Relaxed surfaces of In3Si23 (Pm-3n)

Miller indices refer to the conventional cell with roughly a = 10.2 Å. A slab's termination, or an adsorbate's site, needn't be the most stable one. Unless it was free, the lattice is the bulk crystal's, which may come from another functional.

A (111) slab with OH added as an adsorbate (1 H, 12 In, 1 O and 92 Si atoms), relaxed in RPBE with the first 78 atoms held:
106
Lattice="14.5476 0 0 7.2738 12.5986 0 0 0 26.8458" pbc="T T F"
In 10.323 2.335 5.678
In 4.134 2.492 5.678
In 7.364 7.773 5.678
Si 0 0 6.501
Si 2.262 0.474 6.653
Si 13.006 1.722 6.653
Si 6.553 10.403 6.653
Si 14.351 5.425 7.019
Si 17.221 9.716 7.019
Si 12.07 10.056 7.019
Si 9.117 0.853 7.931
Si 14.372 3.219 7.932
Si 3.454 4.277 7.931
Si 9.251 7.469 7.931
Si 19.121 10.837 7.932
Si 10.149 11.141 7.932
Si 16.407 5.925 7.98
Si 11.475 8.026 7.98
Si 15.76 11.246 7.98
Si 11.508 0.606 8.149
Si 2.045 2.329 8.149
Si 8.269 9.663 8.149
Si 7.274 4.2 8.465
Si 13.209 6.603 8.767
Si 16.773 8.138 8.767
Si 13.662 10.457 8.767
Si 14.548 8.399 9.542
Si 8.054 2.21 9.582
Si 5.161 4.519 9.582
Si 8.607 5.87 9.582
Si 13.674 3.091 10.249
Si 19.581 10.297 10.249
Si 10.387 11.809 10.249
Si 11.866 1.535 10.311
Si 2.67 1.555 10.311
Si 7.285 9.509 10.311
Si 12.73 5.243 10.703
Si 18.19 8.403 10.703
Si 12.723 11.552 10.703
In 16.582 5.155 10.799
In 10.721 8.259 10.799
In 16.34 11.783 10.799
Si 6.411 1.146 11.043
Si 10.35 4.979 11.043
Si 5.061 6.474 11.043
Si 9.907 2.63 11.058
Si 4.598 2.704 11.058
Si 7.316 7.265 11.058
Si 15.37 2.111 11.7
Si 8.691 10.83 11.7
Si 19.582 12.256 11.7
Si 14.548 8.399 11.894
Si 0 0 12.452
Si 13.725 6.288 12.646
Si 16.787 8.742 12.646
Si 13.131 10.167 12.646
Si 7.232 1.134 13.287
Si 9.486 1.925 13.302
Si 4.198 3.421 13.302
Si 9.949 5.695 13.287
Si 4.64 5.769 13.287
Si 8.137 7.253 13.302
In 3.827 0.14 13.546
In 12.513 3.244 13.546
In 5.482 9.215 13.546
Si 16.365 3.156 13.643
Si 9.098 9.446 13.643
Si 18.179 12.595 13.643
Si 11.877 6.844 14.035
Si 17.229 6.864 14.035
Si 14.536 11.489 14.035
Si 15.421 5.308 14.097
Si 11.434 9.188 14.097
Si 16.788 10.701 14.097
Si 0 0 14.803
Si 5.941 2.529 14.763
Si 9.387 3.881 14.763
Si 6.494 6.189 14.763
Si 12.321 0.251 15.576
Si 1.342 1.795 15.575
Si 8.161 10.54 15.579
Si 7.27 4.199 15.779
Si 17.611 7.814 16.179
Si 13.556 11.397 16.192
Si 12.603 2.487 16.309
Si 12.322 6.049 16.274
Si 3.092 0.406 16.373
Si 14.599 5.253 16.368
Si 6.065 9.735 16.366
Si 11.681 9.932 16.361
Si 17.271 10.179 16.416
Si 5.313 0.983 16.492
Si 5.441 7.517 16.463
Si 10.942 4.095 16.583
Si 14.654 3.027 17.2
Si 9.753 10.97 17.326
Si 19.171 11.278 17.331
Si 15.991 6.77 17.592
Si 12.246 8.003 17.647
Si 15.284 10.662 17.674
In 8.69 3.159 17.967
Si 14.543 8.503 17.956
In 4.082 6.161 18.71
In 7.019 0.529 18.853
O 11.266 7.847 19.012
H 10.713 8.632 19.17

A (210) slab (12 In and 92 Si atoms), relaxed in RPBE with the first 40 atoms held:
104
Lattice="10.2867 0 0 0 23.0018 0 0 0 23.5407" pbc="T T F"
Si 3.16 3.52 10.01
Si 7.126 3.52 10.01
Si 1.896 7.144 10.318
Si 8.391 7.144 10.318
Si 3.936 14.328 10.357
Si 6.351 14.328 10.357
Si 5.143 21.035 10.537
Si 5.143 2.3 10.62
In 0 13.801 10.62
Si 1.983 10.961 10.69
Si 8.304 10.961 10.69
Si 3.248 8.958 10.923
Si 7.039 8.958 10.923
Si 1.208 16.988 11.244
Si 9.079 16.988 11.244
Si 1.896 19.249 11.527
Si 8.391 19.249 11.527
Si 0 20.688 11.577
In 2.572 0 11.77
In 7.715 0 11.77
In 5.143 5.75 11.77
In 5.143 17.251 11.77
Si 0 2.314 11.964
Si 1.896 3.753 12.013
Si 8.391 3.753 12.013
Si 1.208 6.014 12.297
Si 9.079 6.014 12.297
Si 3.248 14.044 12.618
Si 7.039 14.044 12.618
In 0 9.201 12.92
Si 1.983 12.041 12.851
Si 8.304 12.041 12.851
Si 5.143 20.702 12.92
Si 5.143 1.967 13.004
Si 3.936 8.674 13.184
Si 6.351 8.674 13.184
Si 1.896 15.858 13.223
Si 8.391 15.858 13.223
Si 3.16 19.482 13.53
Si 7.126 19.482 13.53
In 0.006 20.464 6.183
In 0.028 8.641 6.268
In 5.143 4.292 7.096
Si 0.038 11.403 7.402
Si 1.264 15.275 7.541
Si 9.207 15.103 7.869
Si 8.658 12.911 7.961
Si 1.592 13.024 7.983
Si 5.14 6.939 8.114
Si 5.122 11.035 8.092
Si 1.912 21.286 8.238
Si 8.375 21.286 8.234
Si 1.871 2.312 8.404
Si 8.414 2.314 8.4
Si 2.941 0.307 8.656
Si 7.348 0.308 8.654
Si 10.284 7.924 9.082
Si 6.835 12.239 9.242
Si 3.417 12.257 9.239
Si 3.986 17.797 9.189
Si 6.279 17.819 9.16
Si 5.144 0.203 9.515
Si 5.14 9.04 9.452
Si 2.477 16.01 9.464
Si 7.779 16.037 9.484
Si 10.285 21.976 9.533
Si 3.614 5.789 9.556
Si 6.672 5.791 9.552
Si 0.003 10.273 9.559
Si 10.285 1.44 9.656
Si 3.2 19.944 9.693
Si 7.088 19.949 9.695
Si 3.198 3.052 13.846
Si 7.087 3.057 13.847
Si 0.002 21.562 13.885
Si 0.001 1.026 14.008
Si 10.284 12.729 13.982
Si 3.615 17.211 13.989
Si 6.673 17.213 13.985
Si 5.142 22.798 14.026
Si 2.507 6.965 14.056
Si 7.809 6.992 14.077
Si 5.147 13.962 14.089
Si 6.87 10.745 14.302
Si 3.452 10.763 14.298
Si 4.007 5.183 14.381
Si 6.301 5.205 14.352
Si 0.002 15.078 14.459
Si 2.939 22.694 14.887
Si 7.346 22.695 14.885
Si 1.872 20.688 15.14
Si 8.416 20.689 15.137
Si 1.911 1.715 15.307
Si 8.375 1.715 15.303
Si 5.165 11.967 15.448
Si 5.147 16.063 15.426
Si 8.695 9.978 15.558
Si 1.628 10.091 15.58
Si 1.079 7.899 15.672
Si 9.023 7.727 16
Si 10.248 11.598 16.139
In 5.143 18.709 16.445
In 10.259 14.36 17.273
In 10.281 2.538 17.358

A (210) slab (12 In and 92 Si atoms), relaxed in RPBE with the first 65 atoms held:
104
Lattice="10.2867 0 0 0 23.0018 0 0 0 23.5407" pbc="T T F"
In 0.006 20.464 4.933
In 0.028 8.641 5.018
In 5.143 4.292 5.846
Si 0.038 11.403 6.152
Si 1.264 15.275 6.291
Si 9.207 15.103 6.619
Si 8.658 12.911 6.711
Si 1.592 13.024 6.733
Si 5.122 11.035 6.842
Si 5.14 6.939 6.864
Si 1.912 21.286 6.988
Si 8.375 21.286 6.984
Si 1.871 2.312 7.154
Si 8.414 2.314 7.15
Si 2.941 0.307 7.406
Si 7.348 0.308 7.404
Si 10.284 7.924 7.832
Si 3.986 17.797 7.939
Si 6.279 17.819 7.91
Si 6.835 12.239 7.992
Si 3.417 12.257 7.989
Si 5.14 9.04 8.202
Si 2.477 16.01 8.214
Si 7.779 16.037 8.234
Si 5.144 0.203 8.265
Si 3.614 5.789 8.306
Si 6.672 5.791 8.302
Si 0.003 10.273 8.309
Si 10.285 21.976 8.283
Si 10.285 1.44 8.406
Si 3.2 19.944 8.443
Si 7.088 19.949 8.445
Si 3.16 3.52 8.76
Si 7.126 3.52 8.76
Si 1.896 7.144 9.068
Si 8.391 7.144 9.068
Si 3.936 14.328 9.107
Si 6.351 14.328 9.107
Si 5.143 21.035 9.287
Si 5.143 2.3 9.37
Si 1.983 10.961 9.44
Si 8.304 10.961 9.44
In 0 13.801 9.37
Si 3.248 8.958 9.673
Si 7.039 8.958 9.673
Si 1.208 16.988 9.994
Si 9.079 16.988 9.994
Si 1.896 19.249 10.277
Si 8.391 19.249 10.277
Si 0 20.688 10.327
In 2.572 0 10.52
In 7.715 0 10.52
In 5.143 5.75 10.52
In 5.143 17.251 10.52
Si 0 2.314 10.714
Si 1.896 3.753 10.763
Si 8.391 3.753 10.763
Si 1.208 6.014 11.047
Si 9.079 6.014 11.047
Si 3.248 14.044 11.368
Si 7.039 14.044 11.368
Si 1.983 12.041 11.601
Si 8.304 12.041 11.601
In 0 9.201 11.67
Si 5.143 20.702 11.67
Si 5.142 1.966 11.756
Si 3.939 8.711 11.939
Si 6.35 8.729 11.949
Si 1.8 15.814 11.964
Si 8.488 15.817 11.967
Si 3.131 19.524 12.295
Si 7.155 19.523 12.294
Si 3.203 3.068 12.598
Si 7.082 3.066 12.596
Si 10.285 21.581 12.631
Si 0.005 12.704 12.746
Si 3.546 17.21 12.681
Si 6.738 17.209 12.675
Si -0.001 1.041 12.763
Si 2.482 7.011 12.82
Si 7.772 6.991 12.794
Si 5.138 13.982 12.839
Si 5.143 22.8 12.778
Si 3.983 5.219 13.103
Si 6.277 5.203 13.122
Si 3.416 10.764 13.067
Si 6.837 10.796 13.073
Si 0.001 15.039 13.296
Si 2.937 22.71 13.642
Si 7.349 22.711 13.639
Si 1.854 20.714 13.91
Si 8.431 20.713 13.911
Si 1.914 1.733 14.058
Si 8.372 1.733 14.059
Si 5.143 16.11 14.096
Si 5.119 11.998 14.214
Si 1.6 9.99 14.333
Si 8.66 10.105 14.346
Si 9.207 7.915 14.411
Si 1.267 7.736 14.747
Si 0.04 11.61 14.917
In 5.15 18.73 15.117
In 0.004 2.574 16.105
In 0.026 14.353 16.144

A (210) slab with H added as an adsorbate (1 H, 12 In and 92 Si atoms), relaxed in RPBE with the first 65 atoms held:
105
Lattice="10.2867 0 0 0 23.0018 0 0 0 23.5407" pbc="T T F"
In 0.006 20.464 4.933
In 0.028 8.641 5.018
In 5.143 4.292 5.846
Si 0.038 11.403 6.152
Si 1.264 15.275 6.291
Si 9.207 15.103 6.619
Si 8.658 12.911 6.711
Si 1.592 13.024 6.733
Si 5.122 11.035 6.842
Si 5.14 6.939 6.864
Si 1.912 21.286 6.988
Si 8.375 21.286 6.984
Si 1.871 2.312 7.154
Si 8.414 2.314 7.15
Si 2.941 0.307 7.406
Si 7.348 0.308 7.404
Si 10.284 7.924 7.832
Si 3.986 17.797 7.939
Si 6.279 17.819 7.91
Si 6.835 12.239 7.992
Si 3.417 12.257 7.989
Si 5.14 9.04 8.202
Si 2.477 16.01 8.214
Si 7.779 16.037 8.234
Si 5.144 0.203 8.265
Si 3.614 5.789 8.306
Si 6.672 5.791 8.302
Si 0.003 10.273 8.309
Si 10.285 21.976 8.283
Si 10.285 1.44 8.406
Si 3.2 19.944 8.443
Si 7.088 19.949 8.445
Si 3.16 3.52 8.76
Si 7.126 3.52 8.76
Si 1.896 7.144 9.068
Si 8.391 7.144 9.068
Si 3.936 14.328 9.107
Si 6.351 14.328 9.107
Si 5.143 21.035 9.287
Si 5.143 2.3 9.37
Si 1.983 10.961 9.44
Si 8.304 10.961 9.44
In 0 13.801 9.37
Si 3.248 8.958 9.673
Si 7.039 8.958 9.673
Si 1.208 16.988 9.994
Si 9.079 16.988 9.994
Si 1.896 19.249 10.277
Si 8.391 19.249 10.277
Si 0 20.688 10.327
In 2.572 0 10.52
In 7.715 0 10.52
In 5.143 5.75 10.52
In 5.143 17.251 10.52
Si 0 2.314 10.714
Si 1.896 3.753 10.763
Si 8.391 3.753 10.763
Si 1.208 6.014 11.047
Si 9.079 6.014 11.047
Si 3.248 14.044 11.368
Si 7.039 14.044 11.368
Si 1.983 12.041 11.601
Si 8.304 12.041 11.601
In 0 9.201 11.67
Si 5.143 20.702 11.67
Si 5.139 1.964 11.756
Si 3.931 8.696 11.938
Si 6.349 8.711 11.945
Si 1.8 15.816 11.969
Si 8.49 15.819 11.973
Si 3.122 19.535 12.3
Si 7.162 19.533 12.299
Si 3.196 3.061 12.599
Si 7.085 3.058 12.596
Si 0.001 21.577 12.638
Si 3.544 17.221 12.678
Si 6.74 17.218 12.674
Si 0 1.038 12.764
Si 2.471 7.006 12.836
Si 7.765 6.974 12.797
Si 0.005 12.693 12.763
Si 5.138 14.115 12.83
Si 5.141 22.801 12.781
Si 3.977 5.214 13.093
Si 6.272 5.19 13.129
Si 3.301 10.692 13.071
Si 6.955 10.72 13.073
Si 0.002 15.031 13.3
Si 2.934 22.714 13.632
Si 7.349 22.713 13.63
Si 5.121 11.98 13.895
Si 1.855 20.714 13.933
Si 8.432 20.715 13.928
Si 1.907 1.733 14.068
Si 8.377 1.732 14.065
Si 5.144 16.184 14.146
Si 9.243 7.922 14.362
Si 1.547 9.951 14.418
Si 8.669 10.091 14.495
Si 1.283 7.679 14.818
Si 0.046 11.641 14.96
In 5.137 18.903 15.03
H 5.128 12.026 15.401
In 0.002 2.558 16.128
In 0.02 14.434 16.164

A (210) slab with OH added as an adsorbate (1 H, 12 In, 1 O and 92 Si atoms), relaxed in RPBE with the first 65 atoms held:
106
Lattice="10.2867 0 0 0 23.0018 0 0 0 23.5407" pbc="T T F"
In 0.006 20.464 4.933
In 0.028 8.641 5.018
In 5.143 4.292 5.846
Si 0.038 11.403 6.152
Si 1.264 15.275 6.291
Si 9.207 15.103 6.619
Si 8.658 12.911 6.711
Si 1.592 13.024 6.733
Si 5.122 11.035 6.842
Si 5.14 6.939 6.864
Si 1.912 21.286 6.988
Si 8.375 21.286 6.984
Si 1.871 2.312 7.154
Si 8.414 2.314 7.15
Si 2.941 0.307 7.406
Si 7.348 0.308 7.404
Si 10.284 7.924 7.832
Si 3.986 17.797 7.939
Si 6.279 17.819 7.91
Si 6.835 12.239 7.992
Si 3.417 12.257 7.989
Si 5.14 9.04 8.202
Si 2.477 16.01 8.214
Si 7.779 16.037 8.234
Si 5.144 0.203 8.265
Si 3.614 5.789 8.306
Si 6.672 5.791 8.302
Si 0.003 10.273 8.309
Si 10.285 21.976 8.283
Si 10.285 1.44 8.406
Si 3.2 19.944 8.443
Si 7.088 19.949 8.445
Si 3.16 3.52 8.76
Si 7.126 3.52 8.76
Si 1.896 7.144 9.068
Si 8.391 7.144 9.068
Si 3.936 14.328 9.107
Si 6.351 14.328 9.107
Si 5.143 21.035 9.287
Si 5.143 2.3 9.37
Si 1.983 10.961 9.44
Si 8.304 10.961 9.44
In 0 13.801 9.37
Si 3.248 8.958 9.673
Si 7.039 8.958 9.673
Si 1.208 16.988 9.994
Si 9.079 16.988 9.994
Si 1.896 19.249 10.277
Si 8.391 19.249 10.277
Si 0 20.688 10.327
In 2.572 0 10.52
In 7.715 0 10.52
In 5.143 5.75 10.52
In 5.143 17.251 10.52
Si 0 2.314 10.714
Si 1.896 3.753 10.763
Si 8.391 3.753 10.763
Si 1.208 6.014 11.047
Si 9.079 6.014 11.047
Si 3.248 14.044 11.368
Si 7.039 14.044 11.368
Si 1.983 12.041 11.601
Si 8.304 12.041 11.601
In 0 9.201 11.67
Si 5.143 20.702 11.67
Si 5.148 1.959 11.762
Si 3.927 8.71 11.942
Si 6.349 8.719 11.946
Si 8.469 15.827 11.949
Si 1.84 15.845 11.969
Si 3.146 19.499 12.294
Si 7.139 19.512 12.273
Si 3.203 3.063 12.599
Si 7.096 3.055 12.606
Si 0.015 21.591 12.613
Si 3.595 17.209 12.747
Si 0.004 1.045 12.768
Si 2.47 7.013 12.836
Si 7.773 6.984 12.8
Si 0.003 12.699 12.78
Si 5.142 14.179 12.831
Si 6.719 17.205 12.752
Si 5.156 22.794 12.793
Si 3.98 5.22 13.097
Si 6.277 5.194 13.122
Si 3.311 10.711 13.08
Si 6.942 10.733 13.069
Si 0.006 15.074 13.275
Si 7.362 22.713 13.646
Si 2.948 22.725 13.655
Si 5.13 12.038 13.908
Si 1.867 20.725 13.881
Si 8.455 20.694 13.874
Si 1.908 1.743 14.076
Si 8.392 1.735 14.089
Si 5.152 16.188 14.252
Si 9.233 7.93 14.386
Si 1.546 9.972 14.418
Si 8.678 10.109 14.47
Si 1.282 7.697 14.817
In 8.783 17.763 14.854
Si 0.042 11.663 14.976
O 5.177 12.113 15.598
H 5.018 13.006 15.942
In 10 14.447 16.134
In 0.018 2.538 16.178

A (111) slab with N added as an adsorbate (12 In, 1 N and 92 Si atoms), relaxed in RPBE with the first 78 atoms held:
105
Lattice="14.5476 0 0 7.2738 12.5986 0 0 0 26.8458" pbc="T T F"
In 10.323 2.335 5.678
In 4.134 2.492 5.678
In 7.364 7.773 5.678
Si 0 0 6.501
Si 2.262 0.474 6.653
Si 13.006 1.722 6.653
Si 6.553 10.403 6.653
Si 14.351 5.425 7.019
Si 17.221 9.716 7.019
Si 12.07 10.056 7.019
Si 9.117 0.853 7.931
Si 14.372 3.219 7.932
Si 3.454 4.277 7.931
Si 9.251 7.469 7.931
Si 19.121 10.837 7.932
Si 10.149 11.141 7.932
Si 16.407 5.925 7.98
Si 11.475 8.026 7.98
Si 15.76 11.246 7.98
Si 11.508 0.606 8.149
Si 2.045 2.329 8.149
Si 8.269 9.663 8.149
Si 7.274 4.2 8.465
Si 13.209 6.603 8.767
Si 16.773 8.138 8.767
Si 13.662 10.457 8.767
Si 14.548 8.399 9.542
Si 8.054 2.21 9.582
Si 5.161 4.519 9.582
Si 8.607 5.87 9.582
Si 13.674 3.091 10.249
Si 19.581 10.297 10.249
Si 10.387 11.809 10.249
Si 11.866 1.535 10.311
Si 2.67 1.555 10.311
Si 7.285 9.509 10.311
Si 12.73 5.243 10.703
Si 18.19 8.403 10.703
Si 12.723 11.552 10.703
In 16.582 5.155 10.799
In 10.721 8.259 10.799
In 16.34 11.783 10.799
Si 6.411 1.146 11.043
Si 10.35 4.979 11.043
Si 5.061 6.474 11.043
Si 9.907 2.63 11.058
Si 4.598 2.704 11.058
Si 7.316 7.265 11.058
Si 15.37 2.111 11.7
Si 8.691 10.83 11.7
Si 19.582 12.256 11.7
Si 14.548 8.399 11.894
Si 0 0 12.452
Si 13.725 6.288 12.646
Si 16.787 8.742 12.646
Si 13.131 10.167 12.646
Si 7.232 1.134 13.287
Si 9.486 1.925 13.302
Si 4.198 3.421 13.302
Si 9.949 5.695 13.287
Si 4.64 5.769 13.287
Si 8.137 7.253 13.302
In 3.827 0.14 13.546
In 12.513 3.244 13.546
In 5.482 9.215 13.546
Si 16.365 3.156 13.643
Si 9.098 9.446 13.643
Si 18.179 12.595 13.643
Si 11.877 6.844 14.035
Si 17.229 6.864 14.035
Si 14.536 11.489 14.035
Si 15.421 5.308 14.097
Si 11.434 9.188 14.097
Si 16.788 10.701 14.097
Si 0 0 14.803
Si 5.941 2.529 14.763
Si 9.387 3.881 14.763
Si 6.494 6.189 14.763
Si 12.313 0.262 15.586
Si 1.316 1.815 15.579
Si 8.165 10.549 15.58
Si 7.273 4.206 15.775
Si 12.458 6.096 16.22
Si 17.788 7.677 16.229
Si 13.523 11.355 16.181
Si 14.629 5.096 16.324
Si 6.08 9.696 16.317
Si 3.064 0.414 16.362
Si 5.291 0.958 16.438
Si 12.622 2.492 16.378
Si 11.631 9.886 16.396
Si 17.195 10.031 16.408
Si 11.014 4.149 16.504
Si 5.594 7.447 16.592
Si 19.121 11.188 17.234
Si 14.699 2.948 17.35
Si 9.738 10.987 17.327
Si 16.031 6.641 17.448
Si 12.089 7.952 17.715
Si 15.2 10.589 17.67
In 9.87 6.271 18.244
In 6.78 5.435 18.337
Si 14.289 8.531 18.308
In 7.235 0.636 18.655
N 15.427 7.399 18.799

A (111) slab with N added as an adsorbate (12 In, 1 N and 92 Si atoms), relaxed in RPBE with the first 78 atoms held:
105
Lattice="14.5476 0 0 7.2738 12.5986 0 0 0 26.8458" pbc="T T F"
In 10.323 2.335 5.678
In 4.134 2.492 5.678
In 7.364 7.773 5.678
Si 0 0 6.501
Si 2.262 0.474 6.653
Si 13.006 1.722 6.653
Si 6.553 10.403 6.653
Si 14.351 5.425 7.019
Si 17.221 9.716 7.019
Si 12.07 10.056 7.019
Si 9.117 0.853 7.931
Si 14.372 3.219 7.932
Si 3.454 4.277 7.931
Si 9.251 7.469 7.931
Si 19.121 10.837 7.932
Si 10.149 11.141 7.932
Si 16.407 5.925 7.98
Si 11.475 8.026 7.98
Si 15.76 11.246 7.98
Si 11.508 0.606 8.149
Si 2.045 2.329 8.149
Si 8.269 9.663 8.149
Si 7.274 4.2 8.465
Si 13.209 6.603 8.767
Si 16.773 8.138 8.767
Si 13.662 10.457 8.767
Si 14.548 8.399 9.542
Si 8.054 2.21 9.582
Si 5.161 4.519 9.582
Si 8.607 5.87 9.582
Si 13.674 3.091 10.249
Si 19.581 10.297 10.249
Si 10.387 11.809 10.249
Si 11.866 1.535 10.311
Si 2.67 1.555 10.311
Si 7.285 9.509 10.311
Si 12.73 5.243 10.703
Si 18.19 8.403 10.703
Si 12.723 11.552 10.703
In 16.582 5.155 10.799
In 10.721 8.259 10.799
In 16.34 11.783 10.799
Si 6.411 1.146 11.043
Si 10.35 4.979 11.043
Si 5.061 6.474 11.043
Si 9.907 2.63 11.058
Si 4.598 2.704 11.058
Si 7.316 7.265 11.058
Si 15.37 2.111 11.7
Si 8.691 10.83 11.7
Si 19.582 12.256 11.7
Si 14.548 8.399 11.894
Si 0 0 12.452
Si 13.725 6.288 12.646
Si 16.787 8.742 12.646
Si 13.131 10.167 12.646
Si 7.232 1.134 13.287
Si 9.486 1.925 13.302
Si 4.198 3.421 13.302
Si 9.949 5.695 13.287
Si 4.64 5.769 13.287
Si 8.137 7.253 13.302
In 3.827 0.14 13.546
In 12.513 3.244 13.546
In 5.482 9.215 13.546
Si 16.365 3.156 13.643
Si 9.098 9.446 13.643
Si 18.179 12.595 13.643
Si 11.877 6.844 14.035
Si 17.229 6.864 14.035
Si 14.536 11.489 14.035
Si 15.421 5.308 14.097
Si 11.434 9.188 14.097
Si 16.788 10.701 14.097
Si 0 0 14.803
Si 5.941 2.529 14.763
Si 9.387 3.881 14.763
Si 6.494 6.189 14.763
Si 15.382 2.036 15.404
Si 12.328 0.196 15.589
Si 8.176 10.566 15.603
Si 7.28 4.2 15.901
Si 12.594 6.056 16.185
Si 17.596 7.813 16.188
Si 13.475 11.401 16.174
Si 12.923 2.362 16.346
Si 11.287 4.04 16.343
Si 5.15 0.963 16.384
Si 5.439 7.566 16.406
Si 6.064 9.775 16.377
Si 11.632 9.887 16.416
Si 17.208 10.171 16.416
Si 14.841 5.18 16.461
Si 2.872 0.61 16.836
N 1.743 1.967 16.934
Si 9.713 10.957 17.405
Si 19.116 11.268 17.353
Si 14.936 2.971 17.705
Si 16.112 6.75 17.728
Si 12.286 7.936 17.672
Si 15.225 10.669 17.692
Si 14.537 8.458 17.826
In 7.235 0.807 18.51
In 10.553 5.786 18.669
In 4.249 6.16 18.712

A (210) slab with N added as an adsorbate (12 In, 1 N and 92 Si atoms), relaxed in RPBE with the first 65 atoms held:
105
Lattice="10.2867 0 0 0 23.0018 0 0 0 23.5407" pbc="T T F"
In 0.006 20.464 4.933
In 0.028 8.641 5.018
In 5.143 4.292 5.846
Si 0.038 11.403 6.152
Si 1.264 15.275 6.291
Si 9.207 15.103 6.619
Si 8.658 12.911 6.711
Si 1.592 13.024 6.733
Si 5.122 11.035 6.842
Si 5.14 6.939 6.864
Si 1.912 21.286 6.988
Si 8.375 21.286 6.984
Si 1.871 2.312 7.154
Si 8.414 2.314 7.15
Si 2.941 0.307 7.406
Si 7.348 0.308 7.404
Si 10.284 7.924 7.832
Si 3.986 17.797 7.939
Si 6.279 17.819 7.91
Si 6.835 12.239 7.992
Si 3.417 12.257 7.989
Si 5.14 9.04 8.202
Si 2.477 16.01 8.214
Si 7.779 16.037 8.234
Si 5.144 0.203 8.265
Si 3.614 5.789 8.306
Si 6.672 5.791 8.302
Si 0.003 10.273 8.309
Si 10.285 21.976 8.283
Si 10.285 1.44 8.406
Si 3.2 19.944 8.443
Si 7.088 19.949 8.445
Si 3.16 3.52 8.76
Si 7.126 3.52 8.76
Si 1.896 7.144 9.068
Si 8.391 7.144 9.068
Si 3.936 14.328 9.107
Si 6.351 14.328 9.107
Si 5.143 21.035 9.287
Si 5.143 2.3 9.37
Si 1.983 10.961 9.44
Si 8.304 10.961 9.44
In 0 13.801 9.37
Si 3.248 8.958 9.673
Si 7.039 8.958 9.673
Si 1.208 16.988 9.994
Si 9.079 16.988 9.994
Si 1.896 19.249 10.277
Si 8.391 19.249 10.277
Si 0 20.688 10.327
In 2.572 0 10.52
In 7.715 0 10.52
In 5.143 5.75 10.52
In 5.143 17.251 10.52
Si 0 2.314 10.714
Si 1.896 3.753 10.763
Si 8.391 3.753 10.763
Si 1.208 6.014 11.047
Si 9.079 6.014 11.047
Si 3.248 14.044 11.368
Si 7.039 14.044 11.368
Si 1.983 12.041 11.601
Si 8.304 12.041 11.601
In 0 9.201 11.67
Si 5.143 20.702 11.67
Si 5.143 1.973 11.758
Si 3.936 8.715 11.941
Si 6.349 8.731 11.948
Si 1.76 15.782 11.941
Si 8.533 15.781 11.939
Si 7.199 19.645 12.242
Si 3.095 19.611 12.299
Si 3.201 3.071 12.6
Si 7.089 3.066 12.603
Si 3.358 17.309 12.621
Si 10.276 21.581 12.646
Si 7.041 17.374 12.745
Si 10.276 1.042 12.772
Si 2.48 7.012 12.82
Si 7.773 6.993 12.794
Si 0.006 12.68 12.754
Si 5.135 13.866 12.812
Si 5.138 22.81 12.775
Si 3.983 5.222 13.102
Si 6.278 5.204 13.116
Si 3.412 10.763 13.075
Si 6.843 10.792 13.072
Si 0.003 15.012 13.316
Si 2.928 22.736 13.636
Si 7.348 22.739 13.612
Si 5.053 16.101 13.66
Si 1.836 20.745 13.954
Si 8.416 20.716 13.972
Si 1.9 1.753 14.07
Si 8.378 1.75 14.089
Si 1.6 9.991 14.344
Si 8.662 10.094 14.345
Si 5.126 11.955 14.284
N 6.351 17.008 14.33
Si 9.194 7.901 14.435
Si 1.261 7.739 14.744
Si 0.034 11.608 14.93
In 7.019 18.538 15.954
In 0.009 2.605 16.145
In 10.168 14.325 16.176

A (210) slab with N added as an adsorbate (12 In, 1 N and 92 Si atoms), relaxed in RPBE with the first 65 atoms held:
105
Lattice="10.2867 0 0 0 23.0018 0 0 0 23.5407" pbc="T T F"
In 0.006 20.464 4.933
In 0.028 8.641 5.018
In 5.143 4.292 5.846
Si 0.038 11.403 6.152
Si 1.264 15.275 6.291
Si 9.207 15.103 6.619
Si 8.658 12.911 6.711
Si 1.592 13.024 6.733
Si 5.122 11.035 6.842
Si 5.14 6.939 6.864
Si 1.912 21.286 6.988
Si 8.375 21.286 6.984
Si 1.871 2.312 7.154
Si 8.414 2.314 7.15
Si 2.941 0.307 7.406
Si 7.348 0.308 7.404
Si 10.284 7.924 7.832
Si 3.986 17.797 7.939
Si 6.279 17.819 7.91
Si 6.835 12.239 7.992
Si 3.417 12.257 7.989
Si 5.14 9.04 8.202
Si 2.477 16.01 8.214
Si 7.779 16.037 8.234
Si 5.144 0.203 8.265
Si 3.614 5.789 8.306
Si 6.672 5.791 8.302
Si 0.003 10.273 8.309
Si 10.285 21.976 8.283
Si 10.285 1.44 8.406
Si 3.2 19.944 8.443
Si 7.088 19.949 8.445
Si 3.16 3.52 8.76
Si 7.126 3.52 8.76
Si 1.896 7.144 9.068
Si 8.391 7.144 9.068
Si 3.936 14.328 9.107
Si 6.351 14.328 9.107
Si 5.143 21.035 9.287
Si 5.143 2.3 9.37
Si 1.983 10.961 9.44
Si 8.304 10.961 9.44
In 0 13.801 9.37
Si 3.248 8.958 9.673
Si 7.039 8.958 9.673
Si 1.208 16.988 9.994
Si 9.079 16.988 9.994
Si 1.896 19.249 10.277
Si 8.391 19.249 10.277
Si 0 20.688 10.327
In 2.572 0 10.52
In 7.715 0 10.52
In 5.143 5.75 10.52
In 5.143 17.251 10.52
Si 0 2.314 10.714
Si 1.896 3.753 10.763
Si 8.391 3.753 10.763
Si 1.208 6.014 11.047
Si 9.079 6.014 11.047
Si 3.248 14.044 11.368
Si 7.039 14.044 11.368
Si 1.983 12.041 11.601
Si 8.304 12.041 11.601
In 0 9.201 11.67
Si 5.143 20.702 11.67
Si 5.13 1.971 11.758
Si 6.235 8.479 11.842
Si 3.819 8.68 11.985
Si 1.794 15.818 11.974
Si 8.491 15.816 11.963
Si 3.126 19.527 12.297
Si 7.161 19.531 12.298
Si 3.185 3.065 12.608
Si 7.072 3.069 12.597
Si 6.772 10.607 12.598
Si 10.282 21.577 12.639
Si 3.551 17.209 12.679
Si 6.743 17.214 12.673
Si 10.28 1.041 12.766
Si 10.275 12.69 12.774
Si 5.134 22.804 12.778
Si 2.381 6.991 12.874
Si 7.786 6.982 12.857
Si 5.168 14.107 12.86
Si 3.95 5.224 13.126
Si 6.259 5.209 13.112
Si 3.234 10.68 13.162
Si 10.285 15.031 13.301
Si 2.925 22.719 13.626
Si 7.343 22.722 13.622
Si 5.226 11.857 13.772
Si 1.854 20.715 13.923
Si 8.423 20.722 13.928
Si 1.895 1.735 14.078
Si 8.369 1.741 14.065
Si 5.151 16.189 14.161
Si 0.808 8.017 14.396
N 6.596 10.923 14.454
Si 1.439 10.167 14.578
Si 8.233 10.302 14.597
Si 8.738 7.935 14.828
Si 10.07 11.76 15.004
In 5.151 18.917 15.038
In 10.266 2.533 16.155
In 10.265 14.518 16.2
